Relaxed point defects in AgHgF3 (R3c)

Each is one defect in a periodic cell, named by the atoms that it adds and removes. Nearby atoms may have rearranged, and its site needn't be the most stable one. Unless it was free, the lattice is the bulk crystal's, which may come from another functional.

F in place of one Hg atom (Ag16F49Hg15, charge +1, atomic moments summing to 2 μB), loosely relaxed in r2SCAN:
80
Lattice="-6.2718 -3.6211 -8.5407 0 -7.2421 8.5407 -6.2718 3.6211 8.5407" pbc="T T T"
Ag -6.21 -3.606 -7.549
Ag -3.669 -1.894 -4.382
F -5.929 -2.531 -3.86
F -5.154 -5.684 -2.761
F -8.746 -3.465 -2.649
Ag -6.511 -3.884 -2.459
Hg -6.228 -7.469 -1.527
Hg -9.441 -1.786 -1.137
F -7.156 -5.237 -0.958
Hg -2.977 -1.806 -0.989
F -4.52 -3.503 -0.857
F -7.154 -2.092 -0.88
F -10.624 -0.13 -0.077
F -7.224 -8.763 0
Hg -6.264 -3.542 0.825
F -5.13 -5.464 1.239
F -8.526 -3.651 1.22
F -8.064 -0.271 1.179
F -8.462 -6.603 1.257
F -2.395 -3.87 1.293
F -5.342 -1.59 1.429
F -5.112 -9.195 1.855
Ag -6.337 -7.128 1.965
F -11.632 -2.142 1.989
Ag -3.032 -1.695 1.98
F -1.783 0.222 2.015
Ag -9.4 -1.886 2.101
Hg -6.382 0.097 2.867
Hg -3.11 -5.456 3.022
Hg -9.57 -5.57 3.09
F -7.648 -8.256 3.203
F -9.889 -0.32 3.412
F -4.056 -3.501 3.481
F -4.637 -7.036 3.598
F -7.484 -1.732 3.669
F -7.423 -5.638 3.779
F -9.966 -3.483 3.828
F -4.366 -0.359 3.796
Ag -6.291 -3.696 3.885
Ag -12.415 -3.512 3.882
Ag -2.962 1.347 3.881
F -1.439 -1.791 4.023
Hg -6.494 -7.424 5.199
Hg -3.167 -2.111 5.27
Hg -9.226 -1.712 5.322
F -11.542 -5.419 5.404
F -4.908 1.917 5.646
F -1.956 -7.637 5.716
F -1.803 -4.019 5.727
F -8.651 -7.577 5.781
F -5.559 -5.351 5.83
F -7.944 -3.497 5.842
F -5.255 -2.193 5.816
Ag -6.144 -0.013 5.899
F -8.45 0.337 5.907
Ag -3.31 -5.777 6.044
Ag -9.318 -5.347 5.993
F -4.596 -8.092 6.199
Hg -6.222 -3.715 7.386
F -10.445 -4.086 7.837
F -4.008 -3.868 7.789
F -7.179 -1.635 7.845
F -7.66 -5.453 7.905
F -4.651 0.177 7.871
Ag -6.007 -7.25 8.115
Ag -9.551 -1.882 8.121
Ag -3.213 -1.64 8.096
F -3.488 -6.939 8.281
F -7.175 2.007 8.459
Hg -6.438 -0.122 9.404
Hg -9.316 -5.552 9.491
Hg -3.06 -5.122 9.573
F -5.324 -5.674 9.881
F -8.71 -3.364 9.919
F -4.92 -1.792 9.981
Ag -6.392 -3.637 10.194
F -7.657 -5.304 11.733
F -4.37 -3.948 11.796
F -7.165 -2.043 11.908
Hg -6.259 -3.779 13.311

F in place of one Hg atom (Ag16F49Hg15, charge -1, atomic moments summing to 2 μB), relaxed in r2SCAN:
80
Lattice="-6.2718 -3.6211 -8.5407 0 -7.2421 8.5407 -6.2718 3.6211 8.5407" pbc="T T T"
Ag -6.253 -3.587 -7.674
F -6.83 -2.463 -3.873
F -5.203 -5.817 -2.66
F -4.705 -1.472 -2.516
F -8.852 -3.686 -2.41
Ag -6.39 -3.812 -2.305
Hg -6.206 -7.404 -1.233
Hg -9.472 -1.77 -1.082
Hg -2.992 -1.747 -1.106
F -6.952 -5.251 -0.653
F -4.498 -3.52 -0.668
F -7.267 -2.081 -0.672
Hg -6.205 -3.575 0.959
F -8.531 -6.653 1.062
F -2.379 -3.92 1.347
F -7.992 -0.042 1.32
F -4.886 -5.436 1.399
F -5.347 -1.531 1.412
F -8.353 -3.888 1.544
F -5.176 -8.991 1.725
Ag -6.329 -7.025 1.83
Ag -9.435 -1.836 1.821
F -1.887 0.137 1.774
F -11.722 -1.92 1.871
Ag -3.1 -1.751 1.852
F -7.847 -8.222 2.859
Hg -9.442 -5.6 3.002
Hg -6.269 0.085 2.98
Hg -2.998 -5.47 3.067
F -4.127 -3.591 3.577
F -7.539 -1.699 3.58
F -10.157 -0.354 3.617
F -4.516 -7.037 3.706
F -7.287 -5.709 3.747
F -1.588 -2.013 3.661
F -10.063 -3.566 3.784
F -4.231 -0.438 3.792
Ag -3.387 -9.07 3.944
Ag -6.376 -3.633 3.9
Ag -12.367 -3.382 3.898
Ag -2.805 1.355 4.115
Hg -6.416 -7.488 5.078
Hg -3.163 -2.164 5.239
Hg -9.318 -1.715 5.202
F -11.619 -5.35 5.646
F -2.022 -7.503 5.652
F -4.858 1.894 5.684
F -1.703 -3.859 5.766
F -8.004 -3.461 5.806
F -5.335 -2.195 5.772
F -8.595 -7.548 5.859
F -5.588 -5.498 5.938
F -8.405 0.287 5.88
Ag -3.272 -5.591 5.988
Ag -9.337 -5.362 5.955
Ag -6.149 -0.01 5.966
Hg -6.247 -3.711 7.367
F -4.024 -3.867 7.709
F -7.689 -5.407 7.889
F -10.289 -4.039 7.852
F -7.119 -1.643 7.91
F -4.704 0.199 7.941
F -3.743 -6.879 8.023
Ag -3.16 -1.567 8.05
Ag -6.104 -7.244 8.059
Ag -9.468 -1.845 8.071
F -1.082 -5.439 8.221
F -10.652 -7.219 8.324
F -7.224 1.822 8.252
Hg -3.062 -5.182 9.517
Hg -6.435 -0.117 9.535
Hg -9.33 -5.485 9.554
F -5.257 -5.703 9.941
F -4.869 -1.768 9.944
F -8.564 -3.354 9.962
Ag -6.265 -3.625 10.197
F -7.288 -5.188 11.931
F -4.358 -3.867 11.9
F -7.044 -1.97 11.921
Hg -6.196 -3.68 13.457

F in place of one Hg atom (Ag16F49Hg15, charge -3), relaxed in r2SCAN:
80
Lattice="-6.2718 -3.6211 -8.5407 0 -7.2421 8.5407 -6.2718 3.6211 8.5407" pbc="T T T"
Ag -6.146 -3.496 -5.972
Ag -9.129 -1.97 -4.546
F -7.138 -4.588 -4.176
F -4.806 -1.666 -2.722
F -5.086 -5.803 -2.453
F -8.894 -3.467 -2.433
Ag -6.304 -3.54 -2.339
Hg -2.924 -1.697 -1.239
Hg -6.192 -7.491 -1.084
Hg -9.635 -1.75 -1.097
F -4.512 -3.336 -0.646
F -6.956 -5.366 -0.459
F -7.356 -2.131 -0.534
F -2.406 -3.987 0.915
Hg -6.254 -3.62 0.956
F -5.168 -8.957 1.446
F -8.584 -6.998 1.426
F -7.999 0.038 1.414
F -4.813 -5.303 1.486
F -5.569 -1.525 1.523
F -8.429 -4.006 1.554
Ag -3.283 -1.917 1.607
F -2.041 -0.04 1.583
Ag -6.315 -7.017 1.844
F -11.595 -1.958 1.766
Ag -9.322 -1.846 1.787
Hg -9.573 -5.51 3.024
Hg -2.942 -5.215 3.014
F -1.736 -3.118 3.146
Hg -6.296 0.14 3.118
F -4.264 -3.352 3.457
F -10.213 -0.274 3.544
F -6.966 -8.675 3.599
F -7.556 -1.665 3.644
F -4.123 -0.224 3.596
F -4.381 -6.877 3.735
Ag -3.351 -8.953 3.809
F -7.394 -5.74 3.754
F -9.987 -3.417 3.79
Ag -6.431 -3.662 3.905
Ag -12.266 -3.296 4.084
Hg -2.908 -1.842 4.844
Hg -6.236 -7.23 5.246
Hg -9.33 -1.615 5.215
F -2.175 -7.427 5.577
F -11.599 -5.238 5.615
F -8.399 0.413 5.6
F -4.983 1.9 5.606
F -8.426 -7.628 5.806
F -5.455 -5.158 5.762
F -8.004 -3.458 5.806
F -4.973 -2.101 5.84
Ag -9.273 -5.458 5.968
Ag -3.121 -5.331 6.004
F -1.741 -3.49 5.967
Ag -6.12 -0.072 6.019
Hg -6.197 -3.551 7.344
F -7.123 -1.555 7.711
F -3.995 -6.971 7.784
F -10.227 -4.037 7.764
F -7.1 1.601 7.801
F -10.231 -6.954 7.874
F -1.339 -5.493 7.867
F -7.52 -5.368 7.873
F -4.067 -3.951 7.947
Ag -9.6 -1.859 7.992
Ag -3.053 -1.739 8.034
F -4.594 0.057 7.991
Ag -6.25 -7.344 8.118
Hg -3.083 -5.452 9.484
Hg -9.291 -5.437 9.466
Hg -6.477 -0.02 9.481
F -4.971 -1.755 9.946
F -5.324 -5.763 9.957
F -8.584 -3.293 9.953
Ag -6.282 -3.647 10.193
F -7.252 -5.108 11.959
F -4.434 -3.759 12
F -7.06 -2.071 12.007
Hg -6.266 -3.599 13.627

F in place of one Hg atom (Ag16F49Hg15, charge -2, atomic moments summing to 1 μB), relaxed in r2SCAN:
80
Lattice="-6.2718 -3.6211 -8.5407 0 -7.2421 8.5407 -6.2718 3.6211 8.5407" pbc="T T T"
Ag -6.161 -3.401 -5.905
F -6.975 -4.32 -4.213
F -4.851 -1.751 -2.786
F -5.113 -5.887 -2.517
F -8.874 -3.503 -2.452
Ag -6.245 -3.698 -2.221
Hg -2.97 -1.696 -1.262
Hg -6.22 -7.484 -1.107
Hg -9.549 -1.74 -1.135
F -4.477 -3.398 -0.613
F -7.298 -2.155 -0.565
F -6.979 -5.35 -0.464
Hg -6.25 -3.618 1.023
F -2.369 -4.029 1.074
F -5.285 -9.212 1.319
F -8.556 -6.993 1.435
F -8.017 0.014 1.423
F -4.844 -5.337 1.477
F -8.45 -3.947 1.524
F -5.52 -1.524 1.508
Ag -3.245 -1.899 1.554
F -2.061 0.028 1.635
F -11.725 -1.664 1.718
Ag -6.252 -7.114 1.775
Ag -9.419 -1.839 1.763
Hg -9.48 -5.508 3.021
Hg -3 -5.247 3.053
Hg -6.292 0.09 3.11
F -1.709 -2.83 3.18
F -6.965 -8.757 3.495
F -4.233 -3.391 3.467
F -10.196 -0.281 3.537
F -7.569 -1.704 3.63
F -4.117 -0.255 3.627
F -4.419 -6.997 3.671
F -7.292 -5.789 3.69
F -10.035 -3.412 3.733
Ag -6.406 -3.667 3.938
Ag -12.282 -3.379 3.974
Hg -2.907 -1.813 4.872
Hg -6.205 -7.264 5.236
Hg -9.336 -1.644 5.217
F -2.168 -7.428 5.596
F -11.615 -5.246 5.633
F -8.432 0.375 5.648
F -8.401 -7.613 5.725
F -5.428 -5.174 5.739
F -4.967 1.923 5.658
F -8.055 -3.495 5.776
F -5.038 -2.084 5.837
F -1.723 -3.47 5.894
Ag -9.311 -5.455 5.975
Ag -3.116 -5.32 5.998
Ag -6.132 -0.039 6.052
Hg -6.213 -3.556 7.308
F -4.015 -6.977 7.755
F -1.384 -5.467 7.843
F -10.262 -4.015 7.846
F -7.124 -1.559 7.754
F -10.125 -6.936 7.858
F -7.519 -5.352 7.853
F -4.072 -3.912 7.944
F -7.161 1.536 7.871
Ag -9.518 -1.869 8.027
Ag -6.276 -7.323 8.123
Ag -3.091 -1.735 8.055
F -4.569 0.133 8.059
Hg -9.287 -5.44 9.481
Hg -3.124 -5.428 9.458
Hg -6.434 0.023 9.532
F -5.337 -5.757 9.97
F -8.594 -3.349 10.013
F -4.987 -1.709 10.013
Ag -6.267 -3.625 10.214
F -7.208 -5.131 12.002
F -4.429 -3.71 12.029
F -7.128 -2.015 12.042
Ag -9.542 -5.37 12.357
Ag -2.93 -5.545 12.492
Hg -6.27 -3.599 13.624

Ag in place of one F atom (Ag17F47Hg16, charge +2), loosely relaxed in r2SCAN:
80
Lattice="-6.2718 -3.6211 -8.5407 0 -7.2421 8.5407 -6.2718 3.6211 8.5407" pbc="T T T"
Hg -6.021 -3.997 -5.343
F -5.337 -5.678 -2.906
F -8.697 -3.257 -2.921
F -5.2 -1.749 -2.855
Ag -6.432 -3.694 -2.484
Hg -6.188 -7.178 -1.188
Hg -3.303 -1.892 -1.234
Hg -9.435 -1.73 -1.158
F -4.577 -3.646 -0.735
F -7.12 -5.24 -0.639
F -7.32 -2.275 -0.571
Ag -6.381 -0.143 -0.299
Hg -6.191 -3.674 1.029
F -4.943 -5.517 1.413
F -2.237 -3.9 1.422
F -11.535 -1.651 1.389
F -5.43 -1.592 1.444
F -8.133 0.008 1.456
F -8.353 -4.163 1.583
Ag -9.264 -2.002 1.738
Ag -3.074 -1.689 1.72
F -5.247 -9.443 1.807
Ag -6.231 -7.351 2.01
F -1.699 0.428 2.04
F -8.568 -7.569 2.236
Hg -3.165 -5.372 3.036
Hg -6.392 -0.02 3.071
Hg -9.349 -5.494 3.177
F -3.966 -3.335 3.528
F -10.144 -3.387 3.641
F -7.628 -1.767 3.638
F -1.363 -1.839 3.554
F -4.132 -0.449 3.597
F -10.168 -0.312 3.64
F -4.422 -7.124 3.729
F -7.122 -5.76 3.799
Ag -6.229 -3.573 3.921
Ag -7.617 -9.045 3.961
Hg -3.11 -1.848 5.228
Hg -9.36 -1.864 5.311
Hg -6.003 -6.928 5.503
F -8.247 -7.64 5.714
F -1.699 -3.524 5.745
F -2.309 -7.664 5.763
F -11.641 -5.125 5.797
F -5.176 -4.904 5.751
F -7.961 -3.571 5.787
F -5.268 -2.043 5.824
F -8.552 0.217 5.803
Ag -9.309 -5.456 6.048
Ag -2.907 -5.422 6.07
Ag -6.265 0.046 6.06
F -5.108 2.081 6.072
Hg -6.2 -3.563 7.446
F -4.062 -6.997 7.76
F -7.486 -5.391 7.845
F -10.204 -6.884 7.884
F -10.326 -3.933 7.913
F -7.109 -1.534 7.866
F -4.526 0.115 7.895
F -1.264 -5.302 8.035
F -3.992 -3.813 8.057
Ag -9.377 -1.83 8.184
Ag -3.142 -1.681 8.16
F -7.481 1.73 8.21
Hg -3.204 -5.548 9.375
Hg -9.36 -5.403 9.494
Hg -6.321 0.002 9.475
F -5.389 -5.775 10.009
F -8.539 -3.402 10.045
F -4.862 -1.709 10.066
Ag -6.226 -3.56 10.361
F -6.977 -5.137 12.239
F -7.279 -2.083 12.192
Ag -4.13 -5.522 12.415
Ag -9.33 -5.423 12.409
F -4.616 -3.394 12.374
Ag -6.154 -0.081 12.402
Hg -6.45 -3.428 13.951
Ag -6.216 -3.582 16.878

Ag in place of one Hg atom (Ag17F48Hg15, charge -1), relaxed in r2SCAN:
80
Lattice="-6.2718 -3.6211 -8.5407 0 -7.2421 8.5407 -6.2718 3.6211 8.5407" pbc="T T T"
Ag -6.275 -3.624 -5.391
F -5.317 -5.768 -2.695
F -8.608 -3.376 -2.701
F -4.891 -1.727 -2.703
Ag -6.275 -3.62 -2.503
Hg -6.266 -7.261 -1.117
Hg -9.44 -1.811 -1.115
Hg -3.123 -1.78 -1.113
F -7.107 -5.203 -0.601
F -4.48 -3.539 -0.588
F -7.236 -2.105 -0.593
Hg -6.273 -3.623 0.986
F -1.855 0.037 1.45
F -5.303 -9.307 1.501
F -8.588 -6.987 1.502
F -4.924 -5.372 1.531
F -2.203 -3.957 1.512
F -8.457 -3.918 1.543
F -11.672 -1.653 1.493
F -5.434 -1.58 1.535
F -8.024 0.059 1.496
Ag -6.28 -7.245 1.809
Ag -9.413 -1.796 1.802
Ag -3.127 -1.825 1.809
Hg -9.422 -5.45 3.13
Hg -3.119 -5.436 3.134
Hg -6.29 0.021 3.128
F -3.982 -3.394 3.649
F -7.092 -8.711 3.661
F -4.448 -7.168 3.682
F -7.231 -5.712 3.657
F -10.259 -3.429 3.683
F -1.459 -1.753 3.677
F -7.608 -1.75 3.655
F -10.272 -0.37 3.656
F -4.124 -0.264 3.686
Ag -6.269 -3.624 3.931
Hg -6.278 -7.251 5.257
Hg -9.415 -1.81 5.256
Hg -3.137 -1.805 5.265
F -8.473 -7.538 5.831
F -2.182 -7.536 5.791
F -11.707 -5.202 5.789
F -5.462 -5.212 5.809
F -1.781 -3.567 5.809
F -8.047 -3.538 5.808
F -5.308 -2.131 5.816
F -8.568 0.237 5.825
F -4.927 1.876 5.783
Ag -9.405 -5.424 6.063
Ag -3.141 -5.421 6.061
Ag -6.273 -0.004 6.06
Hg -6.274 -3.628 7.418
F -10.249 -7 7.923
F -4 -6.969 7.884
F -1.358 -5.362 7.924
F -10.331 -3.917 7.907
F -4.092 -3.936 7.942
F -7.099 -1.574 7.939
F -4.505 0.03 7.892
F -7.222 1.505 7.921
F -7.648 -5.351 7.951
Ag -6.278 -7.247 8.19
Ag -9.416 -1.808 8.191
Ag -3.126 -1.813 8.191
Hg -6.275 -0.007 9.544
Hg -9.421 -5.437 9.56
Hg -3.133 -5.431 9.553
F -4.904 -1.767 10.041
F -5.339 -5.729 10.056
F -8.561 -3.381 10.054
Ag -6.271 -3.616 10.352
F -7.146 -5.175 12.19
F -4.481 -3.59 12.197
F -7.189 -2.073 12.191
Ag -9.477 -5.5 12.482
Ag -3.047 -5.463 12.478
Ag -6.294 0.104 12.475
Hg -6.27 -3.615 13.811
Ag -6.27 -3.628 16.842

Hg in place of one F atom (Ag16F47Hg17, charge +1), loosely relaxed in r2SCAN:
80
Lattice="-6.2718 -3.6211 -8.5407 0 -7.2421 8.5407 -6.2718 3.6211 8.5407" pbc="T T T"
Hg -6.144 -3.775 -5.428
F -5.332 -5.675 -2.835
F -8.822 -3.342 -2.739
F -4.999 -1.747 -2.735
Ag -6.397 -3.645 -2.511
Hg -6.2 -7.187 -1.181
Hg -9.455 -1.756 -1.085
Hg -3.168 -1.848 -1.15
F -7.13 -5.203 -0.687
F -4.532 -3.602 -0.685
F -7.263 -2.217 -0.621
Hg -6.215 -3.671 0.973
F -4.969 -5.498 1.448
F -2.236 -3.924 1.419
F -1.799 0.075 1.45
F -8.395 -4.016 1.523
F -11.651 -1.587 1.493
F -5.499 -1.586 1.496
F -8.108 0.052 1.494
F -5.277 -9.334 1.566
Ag -3.153 -1.804 1.717
F -8.583 -7.171 1.801
Ag -9.355 -1.905 1.763
Ag -6.266 -7.319 2.038
Hg -3.128 -5.401 3.044
Hg -6.383 -0.045 3.122
Hg -9.335 -5.405 3.153
F -4.017 -3.397 3.535
F -10.189 -3.384 3.633
F -1.424 -1.853 3.557
F -7.631 -1.807 3.614
F -10.193 -0.364 3.587
F -4.071 -0.432 3.562
F -4.38 -7.172 3.712
F -7.137 -5.864 3.861
Ag -6.301 -3.642 3.886
Hg -7.551 -8.982 4.113
Hg -3.124 -1.892 5.216
Hg -9.38 -1.817 5.287
Hg -5.878 -6.971 5.564
F -2.253 -7.63 5.747
F -11.626 -5.09 5.725
F -5.26 -4.88 5.742
F -1.72 -3.562 5.736
F -8.018 -3.542 5.79
F -5.304 -2.021 5.78
F -8.556 0.253 5.762
F -8.273 -7.568 5.85
Ag -9.32 -5.464 6.046
F -5.067 2.059 6.006
Ag -2.972 -5.433 6.055
Ag -6.26 0.059 6.063
Hg -6.232 -3.517 7.436
F -4.067 -6.977 7.755
F -10.214 -6.921 7.89
F -7.507 -5.346 7.9
F -1.254 -5.319 7.909
F -10.311 -3.924 7.878
F -7.119 -1.512 7.865
F -4.031 -3.874 7.997
F -4.532 0.098 7.971
F -7.274 1.531 7.977
Ag -9.404 -1.823 8.165
Ag -3.144 -1.749 8.193
Ag -6.375 -7.334 8.282
Hg -3.142 -5.484 9.409
Hg -9.374 -5.386 9.495
Hg -6.298 -0.016 9.538
F -5.355 -5.792 10.049
F -8.517 -3.371 10.026
F -4.895 -1.745 10.073
Ag -6.211 -3.614 10.362
F -6.94 -5.158 12.25
F -7.22 -2.082 12.157
Ag -9.326 -5.488 12.427
Ag -4.059 -5.527 12.378
F -4.492 -3.419 12.381
Ag -6.211 0.024 12.408
Hg -6.39 -3.424 13.909
Ag -6.24 -3.631 16.79

Hg in place of one Ag atom (Ag15F48Hg17, charge +1), relaxed in r2SCAN:
80
Lattice="-6.2718 -3.6211 -8.5407 0 -7.2421 8.5407 -6.2718 3.6211 8.5407" pbc="T T T"
Hg -6.273 -3.617 -5.207
F -8.558 -3.411 -2.753
F -4.932 -1.742 -2.754
F -5.305 -5.719 -2.742
Ag -6.263 -3.614 -2.373
Hg -9.395 -1.828 -1.152
Hg -6.263 -7.224 -1.145
Hg -3.157 -1.81 -1.149
F -7.105 -5.195 -0.597
F -4.478 -3.545 -0.585
F -7.227 -2.103 -0.594
Hg -6.267 -3.619 1.026
F -8.535 -7.05 1.502
F -4.899 -5.371 1.501
F -8.457 -3.935 1.52
F -2.167 -3.876 1.511
F -5.438 -1.569 1.508
F -8.099 0.05 1.501
F -5.329 -9.406 1.575
F -11.758 -1.545 1.578
F -1.732 0.085 1.573
Ag -6.247 -7.226 1.805
Ag -9.411 -1.833 1.802
Ag -3.154 -1.791 1.803
Hg -9.393 -5.439 3.116
Hg -3.139 -5.411 3.115
Hg -6.29 -0.01 3.115
F -3.974 -3.377 3.649
F -7.107 -8.794 3.666
F -4.492 -7.157 3.665
F -7.221 -5.728 3.657
F -10.233 -3.383 3.651
F -1.369 -1.752 3.676
F -7.625 -1.743 3.662
F -10.344 -0.301 3.671
F -4.1 -0.301 3.665
Ag -6.269 -3.623 3.943
Hg -6.294 -7.228 5.273
Hg -9.384 -1.798 5.27
Hg -3.14 -1.838 5.273
F -8.484 -7.546 5.829
F -11.733 -5.263 5.85
F -5.429 -5.206 5.793
F -8.057 -3.562 5.788
F -1.762 -3.578 5.826
F -5.319 -2.11 5.8
F -8.559 0.256 5.826
F -4.955 1.921 5.847
F -2.122 -7.537 5.853
Ag -9.422 -5.418 6.068
Ag -3.135 -5.442 6.066
Ag -6.254 0.007 6.068
Hg -6.276 -3.622 7.382
F -7.636 -5.367 7.918
F -4.084 -3.922 7.919
F -7.105 -1.558 7.908
F -10.358 -7.027 7.956
F -3.931 -6.993 7.968
F -1.283 -5.452 7.961
F -10.374 -3.958 7.973
F -4.512 0.102 7.983
F -7.179 1.623 7.956
Ag -6.263 -7.239 8.195
Ag -9.402 -1.819 8.193
Ag -3.136 -1.811 8.195
Hg -9.377 -5.415 9.562
Hg -3.174 -5.41 9.563
Hg -6.27 -0.041 9.561
F -8.57 -3.356 10.047
F -4.884 -1.769 10.043
F -5.356 -5.751 10.054
Ag -6.271 -3.615 10.287
F -7.16 -5.204 12.129
F -4.448 -3.588 12.143
F -7.211 -2.054 12.139
Ag -3.131 -5.468 12.499
Ag -9.435 -5.413 12.497
Ag -6.238 0.015 12.501
Hg -6.272 -3.623 13.646
Hg -6.268 -3.619 16.971
